Relaxed structures from a DFT study of one HCl molecule in amorphous Si4O5N2

They can include metastable forms, forms that only their symmetry keeps from distorting, and reference structures, such as a clean host or a free molecule. Many lattices were held, and may come from another functional. Learned potentials proposed many of the starting structures, and made any amorphous part.

A cell of the film with one added HCl (1 Cl, 1 H, 20 N, 50 O and 40 Si atoms), relaxed in r2SCAN+rVV10:
112
Lattice="11.5754 -0.0399 0.2041 -0.0436 11.2367 -0.0769 0.205 -0.0752 11.602" pbc="T T T"
N 1.149 5.137 0.272
O 4.805 6.019 0.336
Si 11.485 6.281 0.259
O 3.19 8.765 0.285
O 0.66 7.752 0.382
O 8.951 8 0.438
O 8.934 1.248 0.519
Si 10.394 0.544 0.689
O 6.301 0.962 1
Si 1.97 8.298 1.228
O 6.088 8.794 1.38
N 10.293 5.965 1.531
Si 2.42 0.088 1.764
Si 4.154 6.015 1.83
Si 1.826 5.39 1.9
Si 9.464 7.476 1.887
O 11.114 3.136 2.011
N 2.654 6.897 1.959
N 1.487 9.805 2.001
O 3.956 11.07 2.03
N 3.268 4.474 2.171
N 10.979 0.371 2.306
Si 5.307 0.8 2.282
N 1.913 1.647 2.434
O 10.495 8.679 2.41
Si 10.706 4.638 2.6
Si 0.186 1.887 2.665
O 4.659 2.232 2.692
O 5.347 6.639 2.736
Si 6.428 7.861 2.665
Si 11.443 9.981 2.732
Si 3.187 2.888 2.947
N 8.097 7.324 2.9
N 0.613 5.289 3.102
O 6.176 0.117 3.443
O 9.647 4.288 3.805
N 6.504 8.738 4.163
O 11.548 10.094 4.348
N 11.425 2.336 4.507
Si 8.046 8.014 4.49
N 2.742 3.066 4.599
O 9.097 9.216 4.627
Si 6.23 10.345 4.622
Si 0.55 5.82 4.731
O 8.688 1.941 4.79
Cl 6.154 4.202 4.773
Si 9.86 3.065 4.873
Si 1.128 2.99 5.261
O 10.628 6.474 5.293
Si 10.327 9.935 5.367
N 1.361 7.109 5.512
O 4.949 10.413 5.604
O 7.38 11.005 5.569
O 0.702 4.512 5.671
O 8.104 6.992 5.74
Si 8.549 0.843 6
H 6.395 4.629 5.971
O 9.987 0.105 6.069
O 4.545 1.683 6.124
Si 3.327 2.721 6.191
O 9.817 3.562 6.43
Si 11.342 7.476 6.388
O 10.718 8.937 6.551
N 1.707 2.282 6.719
Si 4.809 0.279 6.848
Si 1.884 7.199 7.145
O 2.601 8.63 7.197
O 3.805 3.853 7.255
Si 8.008 6.676 7.315
N 8.421 1.548 7.552
O 7.191 5.285 7.561
O 3.452 11.069 7.575
O 2.818 6.105 7.795
N 0.279 7.234 7.806
O 6.007 0.4 7.934
Si 9.56 2.817 7.869
O 7.127 7.873 7.918
O 9.395 6.559 8.133
Si 3.428 9.573 8.154
Si 1.035 2.437 8.29
O 4.953 9.067 8.332
O 10.981 2.32 8.436
O 6.331 2.953 8.435
Si 3.001 4.64 8.421
Si 7.023 1.482 8.542
Si 7.229 4.24 8.822
Si 5.891 7.925 8.933
O 8.795 3.778 8.952
N 1.551 3.911 9.037
Si 10.565 7.187 9.115
O 1.623 1.22 9.222
O 5.042 6.584 9.168
O 2.787 9.613 9.611
O 9.879 8.579 9.668
N 3.682 4.649 10.01
O 7.368 1.263 10.111
O 6.581 4.833 10.18
Si 5.088 5.498 10.392
O 10.996 6.279 10.403
O 6.503 8.094 10.419
Si 2.18 4.095 10.678
Si 1.701 1.256 10.839
Si 3.518 10.018 10.984
O 5.141 10.235 10.993
Si 9.335 9.213 11.072
N 7.872 10.144 11.236
O 2.372 2.644 11.344
Si 7.724 0.603 11.545
O 11.714 1.29 11.482
Si 6.404 9.298 11.469
N 2.634 0.082 11.634
O 10.501 10.209 11.592

A cell of the film with one added HCl (1 Cl, 1 H, 20 N, 50 O and 40 Si atoms), relaxed in r2SCAN+rVV10:
112
Lattice="11.5754 -0.0399 0.2041 -0.0436 11.2367 -0.0769 0.205 -0.0752 11.602" pbc="T T T"
N 2.431 0.154 0.046
N 1.154 5.133 0.282
O 4.814 6.003 0.329
Si 11.493 6.279 0.258
O 3.196 8.762 0.271
O 0.673 7.746 0.389
O 8.953 7.998 0.441
O 8.936 1.242 0.531
Si 10.396 0.538 0.697
O 6.298 0.984 0.986
Si 1.987 8.292 1.227
O 6.09 8.793 1.363
N 10.302 5.962 1.534
Si 2.432 0.084 1.774
Si 4.171 6.001 1.822
Si 1.838 5.39 1.907
Si 9.481 7.476 1.883
O 11.127 3.133 2.018
N 2.678 6.894 1.959
N 1.506 9.797 2.009
O 3.971 11.073 2.036
N 3.279 4.467 2.177
N 10.992 0.365 2.311
Si 5.319 0.808 2.274
N 1.925 1.641 2.45
O 10.511 8.674 2.408
Si 10.72 4.638 2.605
Si 6.448 7.856 2.632
Si 0.197 1.883 2.671
O 4.675 2.23 2.726
O 5.39 6.616 2.706
Si 11.46 9.974 2.733
N 8.109 7.338 2.894
Si 3.196 2.883 2.96
N 0.625 5.292 3.108
O 6.215 0.108 3.408
O 9.657 4.287 3.808
N 6.482 8.724 4.161
O 11.558 10.078 4.351
N 11.432 2.332 4.513
Si 8.056 8.019 4.484
N 2.752 3.065 4.613
O 9.078 9.249 4.586
Si 6.24 10.359 4.602
Si 0.555 5.823 4.739
O 8.671 1.97 4.796
Si 9.87 3.068 4.88
H 5.261 7.575 5.129
Si 1.132 2.988 5.271
O 10.621 6.462 5.281
Si 10.318 9.938 5.349
N 1.341 7.115 5.531
O 4.948 10.453 5.567
O 7.385 11.01 5.556
O 0.711 4.511 5.675
O 8.121 7.01 5.734
Cl 4.763 6.543 5.755
O 9.993 0.119 6.036
Si 8.552 0.851 5.993
O 4.572 1.732 6.16
Si 3.322 2.74 6.215
O 9.839 3.55 6.44
Si 11.31 7.471 6.389
O 10.663 8.926 6.531
N 1.708 2.28 6.732
Si 4.82 0.297 6.84
O 3.763 3.921 7.239
Si 1.854 7.222 7.167
O 2.542 8.668 7.207
Si 7.984 6.657 7.305
N 8.429 1.536 7.549
O 7.204 5.264 7.554
O 3.458 11.081 7.552
N 0.241 7.253 7.805
O 6.022 0.38 7.924
Si 9.565 2.805 7.877
O 2.729 6.15 7.926
O 7.109 7.867 7.897
O 9.373 6.562 8.135
Si 3.412 9.588 8.144
Si 1.034 2.426 8.306
O 4.926 9.053 8.313
O 10.982 2.297 8.447
O 6.327 2.932 8.432
Si 2.972 4.659 8.447
Si 7.03 1.471 8.539
Si 7.225 4.229 8.801
Si 5.87 7.908 8.906
O 8.791 3.756 8.956
N 1.539 3.895 9.06
Si 10.539 7.188 9.116
O 1.632 1.208 9.232
O 5.033 6.567 9.171
O 2.784 9.649 9.607
O 9.861 8.584 9.67
N 3.681 4.623 10.022
O 7.382 1.251 10.104
O 6.579 4.811 10.169
Si 5.091 5.476 10.385
O 10.993 6.289 10.408
O 6.488 8.103 10.392
Si 2.181 4.08 10.695
Si 1.702 1.248 10.85
Si 3.52 10.024 10.981
O 5.141 10.248 10.989
Si 9.332 9.214 11.076
N 7.871 10.144 11.241
O 2.368 2.633 11.367
Si 6.4 9.3 11.446
Si 7.728 0.604 11.544
O 11.713 1.283 11.484
O 10.501 10.204 11.601

A cell of the film with one added HCl (1 Cl, 1 H, 20 N, 50 O and 40 Si atoms), relaxed in r2SCAN+rVV10:
112
Lattice="11.5754 -0.0399 0.2041 -0.0436 11.2367 -0.0769 0.205 -0.0752 11.602" pbc="T T T"
N 2.421 0.199 0.056
O 10.259 10.211 0.172
N 1.143 5.165 0.314
Si 11.47 6.294 0.292
O 3.159 8.788 0.275
O 4.811 6.06 0.377
O 0.641 7.77 0.4
O 8.876 7.985 0.536
O 8.932 1.233 0.57
Si 10.38 0.512 0.757
O 6.284 1.014 0.993
Si 1.956 8.32 1.239
O 6.037 8.781 1.418
N 10.285 5.975 1.562
Si 2.412 0.114 1.789
Si 1.823 5.421 1.934
Si 4.15 6.04 1.865
O 11.124 3.151 2.041
N 2.652 6.929 1.982
Si 9.446 7.472 1.96
N 1.481 9.825 2.021
O 3.952 11.104 2.046
N 3.263 4.501 2.199
Si 5.305 0.836 2.283
N 10.979 0.382 2.375
N 1.913 1.67 2.474
O 10.506 8.652 2.477
Si 10.715 4.658 2.617
Si 0.186 1.905 2.706
O 4.663 2.262 2.726
Si 6.405 7.87 2.711
O 5.339 6.627 2.804
Si 11.441 9.976 2.777
Si 3.188 2.913 2.973
N 8.071 7.328 2.965
N 0.613 5.318 3.138
O 6.193 0.144 3.425
O 9.634 4.325 3.8
N 6.469 8.775 4.196
O 11.554 10.068 4.396
N 11.428 2.387 4.543
Si 8.017 8.06 4.53
N 2.761 3.104 4.63
O 9.048 9.286 4.605
Si 6.22 10.396 4.626
O 8.666 2.025 4.799
Si 0.539 5.858 4.765
Si 9.858 3.125 4.881
Si 1.141 3.036 5.287
O 10.599 6.459 5.328
Si 10.291 9.955 5.373
N 1.311 7.165 5.554
O 4.931 10.515 5.595
O 7.363 11.074 5.572
O 0.729 4.556 5.708
O 8.091 7.047 5.779
O 9.977 0.161 6.006
Si 8.542 0.905 5.991
O 4.59 1.794 6.194
Si 3.336 2.795 6.236
O 9.805 3.669 6.42
Si 11.275 7.484 6.428
O 10.595 8.921 6.55
N 1.722 2.34 6.752
Si 4.833 0.355 6.869
Si 1.837 7.288 7.183
O 2.535 8.733 7.21
O 3.782 3.972 7.266
Si 7.971 6.693 7.344
N 8.428 1.639 7.535
O 7.144 5.319 7.584
O 3.474 11.148 7.597
N 0.233 7.285 7.847
O 6.045 0.424 7.944
Si 9.531 2.937 7.851
O 2.793 6.223 7.86
O 7.119 7.909 7.958
O 9.376 6.551 8.141
Si 3.41 9.643 8.158
Si 1.056 2.548 8.312
O 4.919 9.087 8.328
O 10.983 2.468 8.42
O 6.322 2.965 8.5
Si 2.999 4.748 8.456
Si 7.053 1.512 8.564
H 10.714 0.847 8.774
Si 7.192 4.285 8.837
Cl 10.493 10.815 8.861
O 8.772 3.847 8.966
Si 5.867 7.961 8.951
N 1.548 4.007 9.063
O 1.593 1.317 9.248
O 5.028 6.614 9.193
Si 10.525 7.151 9.162
O 2.775 9.693 9.617
O 9.793 8.466 9.798
N 3.676 4.699 10.049
O 7.425 1.255 10.117
O 6.569 4.869 10.212
Si 5.088 5.544 10.43
O 10.996 6.229 10.427
O 6.459 8.125 10.446
Si 2.175 4.143 10.711
Si 1.674 1.288 10.869
Si 3.502 10.058 11
O 5.124 10.267 11.031
Si 9.293 9.19 11.171
N 7.845 10.144 11.307
O 2.328 2.684 11.37
O 11.692 1.247 11.523
Si 6.37 9.31 11.515
Si 7.727 0.607 11.569

A cell of the film with one added HCl (1 Cl, 1 H, 20 N, 50 O and 40 Si atoms), relaxed in r2SCAN+rVV10:
112
Lattice="11.5754 -0.0399 0.2041 -0.0436 11.2367 -0.0769 0.205 -0.0752 11.602" pbc="T T T"
H 7.143 4.367 0.218
N 1.193 5.099 0.235
Si 11.53 6.247 0.222
O 3.234 8.726 0.246
O 4.845 5.993 0.294
O 0.709 7.717 0.341
O 8.996 7.959 0.4
O 8.98 1.197 0.477
Si 10.44 0.501 0.649
O 6.334 0.897 0.963
Si 2.017 8.259 1.192
O 6.129 8.74 1.341
Cl 7.394 4.062 1.454
N 10.349 5.938 1.498
Si 2.464 0.049 1.73
Si 4.204 5.971 1.796
Si 1.87 5.351 1.864
N 2.703 6.856 1.922
Si 9.51 7.44 1.851
O 11.149 3.1 1.978
N 1.532 9.766 1.965
O 3.998 11.03 2.001
N 3.313 4.433 2.135
N 11.022 0.333 2.268
Si 5.35 0.76 2.252
N 1.953 1.609 2.399
O 10.538 8.646 2.374
Si 0.224 1.85 2.627
Si 10.741 4.604 2.564
Si 6.474 7.816 2.632
O 4.7 2.186 2.682
O 5.391 6.59 2.716
Si 11.487 9.945 2.695
Si 3.228 2.845 2.913
N 8.146 7.294 2.867
N 0.657 5.248 3.067
O 6.225 0.08 3.409
O 9.697 4.262 3.788
N 6.549 8.7 4.127
O 11.593 10.065 4.311
N 11.465 2.297 4.473
Si 8.094 7.981 4.456
N 2.785 3.031 4.568
O 9.141 9.185 4.599
Si 6.276 10.306 4.586
Si 0.593 5.789 4.693
O 8.707 1.935 4.772
Si 9.907 3.034 4.849
Si 1.165 2.958 5.225
O 10.675 6.451 5.253
Si 10.373 9.909 5.331
N 1.409 7.076 5.473
O 7.422 10.974 5.534
O 0.742 4.48 5.635
O 4.993 10.379 5.565
O 8.149 6.95 5.696
O 10.029 0.085 6.02
Si 8.586 0.815 5.969
O 4.595 1.655 6.079
Si 3.355 2.671 6.162
O 9.874 3.519 6.41
Si 11.39 7.451 6.35
O 10.775 8.916 6.516
N 1.736 2.24 6.684
Si 4.856 0.247 6.806
Si 1.93 7.164 7.107
O 3.838 3.807 7.217
O 2.653 8.592 7.161
Si 8.047 6.632 7.271
N 8.462 1.51 7.526
O 7.228 5.258 7.534
O 3.497 11.036 7.532
Si 9.601 2.777 7.848
O 2.862 6.066 7.753
N 0.326 7.202 7.767
O 6.048 0.365 7.897
O 7.181 7.846 7.873
O 9.444 6.525 8.084
Si 3.476 9.54 8.116
Si 1.072 2.396 8.26
O 5 9.032 8.297
O 11.018 2.277 8.422
O 6.363 2.913 8.408
Si 3.038 4.602 8.38
Si 7.062 1.446 8.515
Si 7.262 4.206 8.763
O 8.826 3.738 8.925
Si 5.945 7.89 8.887
N 1.59 3.873 8.999
O 5.099 6.544 9.118
Si 10.608 7.148 9.073
O 1.671 1.182 9.186
O 9.922 8.539 9.629
O 2.833 9.584 9.572
N 3.719 4.617 9.969
O 7.402 1.227 10.084
O 6.619 4.787 10.151
Si 5.118 5.473 10.349
O 11.041 6.242 10.364
O 6.549 8.049 10.379
Si 2.22 4.059 10.641
Si 1.749 1.218 10.805
Si 3.565 9.979 10.947
Si 9.381 9.173 11.034
O 5.187 10.189 10.954
N 7.917 10.101 11.198
O 2.419 2.608 11.305
O 11.762 1.25 11.447
Si 6.449 9.253 11.432
Si 7.765 0.559 11.514
N 2.683 0.045 11.6
O 10.551 10.165 11.553

A cell of the film with one added HCl (1 Cl, 1 H, 20 N, 50 O and 40 Si atoms), relaxed in r2SCAN+rVV10:
112
Lattice="11.6314 -0.2561 0.1706 -0.2457 10.8403 -0.216 0.1691 -0.2202 11.2723" pbc="T T T"
Si 8.285 3.313 0.147
O 3.536 6.212 0.236
O 6.759 9.878 0.217
N 11.22 9.052 0.435
N 8.325 8.089 0.646
O 2.017 8.13 0.82
O 5.249 1.043 0.851
O 7.96 4.725 0.919
O 10.879 0.746 1.02
O 5.446 4.882 1.045
N 2.631 1.944 1.268
O 8.962 2.378 1.292
Si 9.833 8.472 1.323
Si 3.002 7.036 1.527
Si 0.615 8.651 1.487
Si 7.589 9.449 1.583
Si 4.097 1.397 1.941
O 0.087 3.119 1.851
Si 10.376 1.912 1.988
Si 6.77 5.003 1.96
N 10.853 7.415 2.219
Si 1.543 2.633 2.444
O 4.264 7.558 2.431
N 9.083 9.716 2.352
O 2.033 6.323 2.583
O 6.681 6.463 2.656
O 6.452 9.677 2.698
N 1.077 9.548 2.83
O 4.555 2.64 2.858
O 3.764 0.138 2.951
O 6.833 3.899 3.133
O 2.032 3.906 3.341
Si 5.341 6.915 3.466
N 1.397 1.38 3.599
N 10.168 1.388 3.595
Si 2.333 -0.066 3.702
O 6.63 1.369 3.659
O 11.428 5.17 3.718
Si 1.421 5.34 3.705
Si 10.665 6.613 3.713
Si 5.869 2.776 3.768
Si 9.606 -0.222 3.994
Si 6.728 -0.148 4.169
O 4.678 5.614 4.226
O 9.119 6.383 4.198
Si 0.337 9.41 4.406
Si 11.552 1.122 4.634
O 5.872 7.882 4.635
N 10.746 10.325 4.759
N 7.967 10.563 4.796
N 11.52 7.559 4.894
O 5.231 10.341 4.897
N 1.797 10.128 5.117
O 1.701 5.875 5.24
N 5.436 3.215 5.368
Si 5.385 4.95 5.546
O 6.871 5.581 5.552
Si 8.451 5.825 5.579
O 0.127 2.33 5.745
Si 5.265 8.926 5.687
O 9.11 4.382 5.881
Si 0.757 7.005 5.961
O 3.775 8.518 6.027
O 9.097 1.881 6.406
Si 8.203 0.556 6.523
Si 2.468 9.352 6.493
O 6.737 1.197 6.712
Si 5.436 2.146 6.723
O 8.768 6.838 6.807
O 4.624 5.376 6.91
O 1.459 8.14 6.865
O 6.133 9.042 7.024
O 4.243 1.089 7.051
Si 9.073 3.342 7.101
O 11.293 6.129 7.134
Si 11.543 2.003 7.519
N 8.302 10.481 7.732
O 11.132 0.438 7.838
Si 10.034 6.918 7.82
O 2.811 10.12 7.904
N 10.492 3.286 7.996
O 10.286 8.518 8.048
O 1.307 2.659 8.073
N 5.367 3.1 8.1
O 7.896 3.758 8.164
Si 4.521 4.581 8.332
Si 6.832 9.737 8.312
Si 9.919 10.121 8.272
Si 4.214 0.355 8.537
O 2.974 4.57 8.752
Cl 3.816 7.64 9.049
O 9.816 5.884 9.09
N 5.86 -0.045 9.209
Si 6.614 3.545 9.167
Si 1.641 3.793 9.197
O 7.349 8.48 9.232
Si 10.496 4.388 9.318
O 0.437 4.836 9.503
N 5.624 4.942 9.618
O 10.158 10.326 9.859
N 3.954 1.28 9.979
H 2.936 7.752 9.985
O 9.638 3.588 10.44
O 1.418 0.335 10.522
Si 5.673 1.129 10.532
N 7 2.453 10.488
O 1.841 2.98 10.557
Si 7.229 8.161 10.804
Si 2.496 1.536 10.865
Si 11.345 10.364 10.971
Si 5.257 5.687 11.097
O 6.088 7.08 11.148

A cell of the film with one added HCl (1 Cl, 1 H, 20 N, 50 O and 40 Si atoms), relaxed in r2SCAN+rVV10:
112
Lattice="11.6314 -0.2561 0.1706 -0.2457 10.8403 -0.216 0.1691 -0.2202 11.2723" pbc="T T T"
Si 8.256 3.297 0.135
O 3.536 6.321 0.173
O 6.792 9.89 0.187
N 11.218 9.064 0.46
N 8.317 8.072 0.638
O 5.25 1.012 0.847
O 7.918 4.716 0.885
O 2.029 8.183 0.914
O 10.81 0.742 0.954
O 5.403 4.928 1.024
N 2.618 1.878 1.248
O 8.932 2.385 1.3
Si 9.825 8.461 1.315
Si 3.031 7.056 1.532
Si 0.589 8.67 1.526
Si 7.586 9.444 1.569
O 0.082 3.076 1.814
Si 4.087 1.356 1.929
Si 6.738 4.997 1.933
Si 10.356 1.891 1.962
N 10.843 7.402 2.207
Si 1.535 2.592 2.413
O 4.288 7.566 2.439
N 9.074 9.694 2.352
O 2.068 6.285 2.547
O 6.692 6.455 2.632
O 6.435 9.684 2.667
O 4.528 2.614 2.839
N 1.049 9.554 2.864
O 3.758 0.109 2.956
O 6.787 3.889 3.101
O 2.03 3.875 3.285
Si 5.37 6.913 3.463
N 1.393 1.369 3.598
N 10.171 1.362 3.573
Si 2.328 -0.075 3.716
O 6.609 1.363 3.655
O 11.428 5.154 3.662
Si 1.42 5.306 3.651
Si 10.653 6.591 3.69
Si 5.837 2.764 3.752
Si 9.604 -0.24 3.989
Si 6.717 -0.157 4.151
O 4.689 5.621 4.217
O 9.112 6.349 4.178
Si 0.328 9.401 4.438
Si 11.546 1.113 4.628
O 5.95 7.873 4.616
N 10.734 10.319 4.776
N 7.956 10.555 4.775
N 11.503 7.535 4.871
O 5.235 10.315 4.891
N 1.809 10.123 5.129
O 1.692 5.822 5.189
N 5.41 3.202 5.356
Si 5.38 4.939 5.537
O 6.873 5.551 5.548
Si 8.452 5.801 5.567
O 0.121 2.328 5.735
Si 5.297 8.891 5.667
O 9.113 4.36 5.868
Si 0.753 6.953 5.907
O 3.805 8.433 5.94
O 9.093 1.871 6.382
Si 2.524 9.287 6.445
Si 8.197 0.549 6.5
O 6.731 1.192 6.703
Si 5.419 2.129 6.713
O 8.78 6.81 6.792
O 1.486 8.097 6.752
O 4.614 5.376 6.894
O 6.128 9.018 7.024
O 4.241 1.059 7.055
Si 9.064 3.324 7.091
O 11.307 6.089 7.106
Si 11.543 1.992 7.51
N 8.317 10.465 7.694
O 11.144 0.425 7.825
Si 10.056 6.89 7.796
O 2.948 9.972 7.875
N 10.48 3.263 7.99
O 10.308 8.496 7.981
O 1.306 2.647 8.069
N 5.344 3.09 8.088
O 7.877 3.738 8.147
Si 9.934 10.091 8.23
Si 4.499 4.57 8.306
Si 6.862 9.719 8.289
Si 4.252 0.288 8.525
O 2.952 4.59 8.716
O 9.826 5.863 9.07
N 5.894 -0.078 9.205
Si 6.591 3.539 9.152
Si 1.644 3.78 9.191
O 7.408 8.474 9.205
Si 10.482 4.359 9.315
Cl 1.746 7.569 9.311
O 0.409 4.759 9.544
N 5.597 4.952 9.59
O 10.156 10.259 9.822
N 3.962 1.208 9.964
O 9.601 3.567 10.423
O 1.39 0.341 10.485
Si 5.676 1.093 10.525
N 6.97 2.444 10.478
O 1.925 2.975 10.541
H 1.986 7.606 10.58
Si 2.505 1.499 10.838
Si 7.253 8.171 10.774
Si 11.331 10.347 10.941
Si 5.245 5.723 11.06
O 6.065 7.124 11.062

A cell of the film with one added HCl (1 Cl, 1 H, 20 N, 50 O and 40 Si atoms), relaxed in r2SCAN+rVV10:
112
Lattice="11.6314 -0.2561 0.1706 -0.2457 10.8403 -0.216 0.1691 -0.2202 11.2723" pbc="T T T"
Si 8.294 3.322 0.093
O 3.532 6.293 0.148
O 6.826 9.913 0.171
N 11.19 9.009 0.394
N 8.308 8.077 0.655
O 5.309 1.069 0.827
O 2.012 8.162 0.811
O 7.951 4.694 0.913
O 10.926 0.725 1.005
O 5.425 4.907 0.977
N 2.649 1.891 1.214
O 9.02 2.374 1.209
Si 9.822 8.44 1.322
Si 3.006 7.07 1.479
Si 0.603 8.641 1.456
Si 7.608 9.476 1.566
O 0.131 3.083 1.815
Si 4.125 1.36 1.899
Si 6.737 4.986 1.916
Si 10.407 1.9 1.959
N 10.858 7.396 2.196
Si 1.583 2.591 2.416
O 4.283 7.576 2.38
N 9.103 9.697 2.358
O 2.059 6.316 2.539
O 6.683 6.452 2.579
O 6.46 9.771 2.646
O 4.511 2.606 2.847
N 1.028 9.584 2.768
O 3.802 0.076 2.87
O 6.759 3.907 3.111
O 2.058 3.895 3.261
Si 5.372 6.943 3.412
Si 2.141 10.712 3.437
N 1.474 1.362 3.612
N 10.222 1.362 3.564
O 11.417 5.154 3.644
Si 1.416 5.313 3.63
O 6.598 1.405 3.701
Si 10.673 6.608 3.692
Si 5.807 2.792 3.776
Si 9.648 -0.234 4.002
Si 6.74 -0.12 4.166
O 4.678 5.676 4.203
O 9.113 6.454 4.165
Si 0.396 9.382 4.38
O 6.062 7.912 4.504
Si 11.603 1.114 4.616
N -0.054 7.786 4.69
N 10.805 10.318 4.78
O 5.271 10.306 4.908
N 8.236 -0.225 4.995
N 1.953 9.958 5.014
O 1.662 5.758 5.193
N 5.363 3.249 5.369
Si 5.343 4.994 5.534
Si 8.406 5.909 5.535
O 6.826 5.637 5.564
Si 5.356 8.841 5.611
O 0.095 2.368 5.704
O 3.879 8.274 5.729
O 9.039 4.451 5.783
Si 0.796 6.937 5.926
O 9.004 1.996 6.374
Si 2.671 9.149 6.414
Si 8.169 0.632 6.498
O 6.68 1.228 6.684
Si 5.361 2.156 6.721
O 8.754 6.902 6.77
O 1.669 7.939 6.822
O 4.565 5.401 6.895
Si 8.994 3.464 7.042
O 6.159 8.945 6.994
O 4.209 1.055 7.085
O 11.278 6.197 7.116
Si 11.437 2.203 7.464
Cl 1.383 -0.156 7.726
N 8.261 10.495 7.662
Si 10.028 7.021 7.773
O 3.523 9.619 7.792
O 10.76 0.797 7.925
N 10.44 3.523 7.889
O 10.273 8.63 7.95
O 1.219 2.824 8.002
N 5.295 3.112 8.104
O 7.818 3.853 8.109
Si 9.863 10.227 8.227
Si 4.471 4.608 8.312
Si 6.874 9.677 8.253
Si 4.383 0.194 8.498
O 2.933 4.672 8.773
H 1.486 -0.061 9.101
Si 6.569 3.584 9.135
O 9.816 6.033 9.088
N 5.986 -0.071 9.205
Si 1.605 3.859 9.187
O 7.44 8.464 9.201
Si 10.46 4.517 9.281
O 0.391 4.865 9.562
N 5.592 4.995 9.57
O 10.164 10.329 9.82
N 3.984 1.119 9.939
N 6.998 2.477 10.437
O 9.587 3.662 10.355
O 1.422 0.274 10.477
Si 5.732 1.099 10.498
O 1.884 2.921 10.46
Si 2.555 1.501 10.813
Si 7.26 8.181 10.774
Si 5.247 5.739 11.05
Si 11.305 10.316 10.962
O 6.057 7.149 11.061

A cell of the film with one added HCl (1 Cl, 1 H, 20 N, 50 O and 40 Si atoms), relaxed in r2SCAN+rVV10:
112
Lattice="11.6314 -0.2561 0.1706 -0.2457 10.8403 -0.216 0.1691 -0.2202 11.2723" pbc="T T T"
Si 8.227 3.278 0.144
O 3.509 6.303 0.119
O 6.772 9.814 0.212
N 11.222 9.063 0.473
N 8.336 8.025 0.652
O 7.866 4.723 0.826
O 5.247 0.992 0.906
O 2.04 8.222 0.853
O 10.736 0.727 0.971
O 5.354 4.888 1.044
N 2.625 1.875 1.285
O 8.892 2.397 1.336
Si 9.84 8.441 1.332
Si 2.997 7.068 1.464
Si 0.625 8.67 1.521
Si 7.581 9.377 1.587
O 0.049 3.047 1.817
Si 6.716 4.976 1.918
Si 4.09 1.358 1.994
Si 10.311 1.88 1.986
N 10.873 7.402 2.225
Si 1.506 2.583 2.419
O 4.262 7.496 2.414
N 9.065 9.662 2.364
O 2.014 6.314 2.486
O 6.668 6.422 2.638
O 6.435 9.595 2.694
O 4.562 2.591 2.925
N 1.061 9.537 2.895
O 3.741 0.118 3.022
O 6.845 3.841 3.052
O 2.022 3.908 3.2
Si 5.327 6.854 3.462
O 6.655 1.289 3.602
N 10.13 1.345 3.594
N 1.35 1.364 3.612
Si 1.429 5.332 3.619
O 11.431 5.147 3.681
Si 10.673 6.59 3.706
Si 2.308 -0.075 3.769
Si 5.937 2.716 3.76
Si 9.584 -0.271 4
Si 6.72 -0.217 4.154
O 4.702 5.529 4.22
O 9.132 6.335 4.175
Si 0.315 9.385 4.458
Si 11.505 1.093 4.642
O 5.855 7.831 4.624
N 10.714 10.296 4.781
N 7.948 10.503 4.8
N 11.497 7.528 4.919
O 5.233 10.29 4.898
O 1.72 5.871 5.151
N 1.769 10.108 5.195
N 5.659 3.154 5.386
Si 5.449 4.888 5.538
O 6.897 5.589 5.51
Si 8.474 5.785 5.559
Si 5.26 8.87 5.685
O 0.041 2.278 5.78
Cl 2.848 3.052 5.79
O 9.091 4.327 5.885
Si 0.767 6.941 5.941
O 3.768 8.449 6
O 9.065 1.827 6.428
Si 8.187 0.485 6.529
Si 2.479 9.268 6.528
Si 5.419 2.052 6.725
O 6.728 1.105 6.777
O 8.803 6.791 6.787
H 2.206 2.714 6.879
O 4.699 5.342 6.903
O 1.48 8.042 6.879
O 6.107 8.977 7.04
O 4.296 0.906 7.101
Si 9.009 3.296 7.109
O 11.318 6.037 7.122
Si 11.437 1.942 7.549
N 8.308 10.392 7.717
Si 10.064 6.847 7.802
O 11.11 0.371 7.862
N 10.425 3.239 8.02
O 10.327 8.445 8.027
O 2.891 9.916 7.989
O 1.217 2.605 8.132
N 5.29 3.013 8.102
O 7.822 3.706 8.162
Si 4.476 4.513 8.284
Si 6.849 9.654 8.315
Si 9.911 10.028 8.268
Si 4.259 0.201 8.592
O 2.905 4.58 8.655
O 9.81 5.834 9.082
Si 6.538 3.474 9.166
Si 1.625 3.781 9.224
O 7.41 8.407 9.221
N 5.89 -0.163 9.276
Si 10.454 4.335 9.34
O 0.391 4.765 9.556
N 5.545 4.878 9.599
O 10.131 10.226 9.853
N 3.964 1.153 10.01
O 1.353 0.375 10.524
N 6.953 2.393 10.493
O 9.603 3.527 10.453
Si 5.674 1.033 10.578
O 1.972 2.982 10.554
Si 7.26 8.102 10.791
Si 2.515 1.488 10.876
Si 11.303 10.349 10.972
Si 5.216 5.669 11.06
O 6.086 7.04 11.068
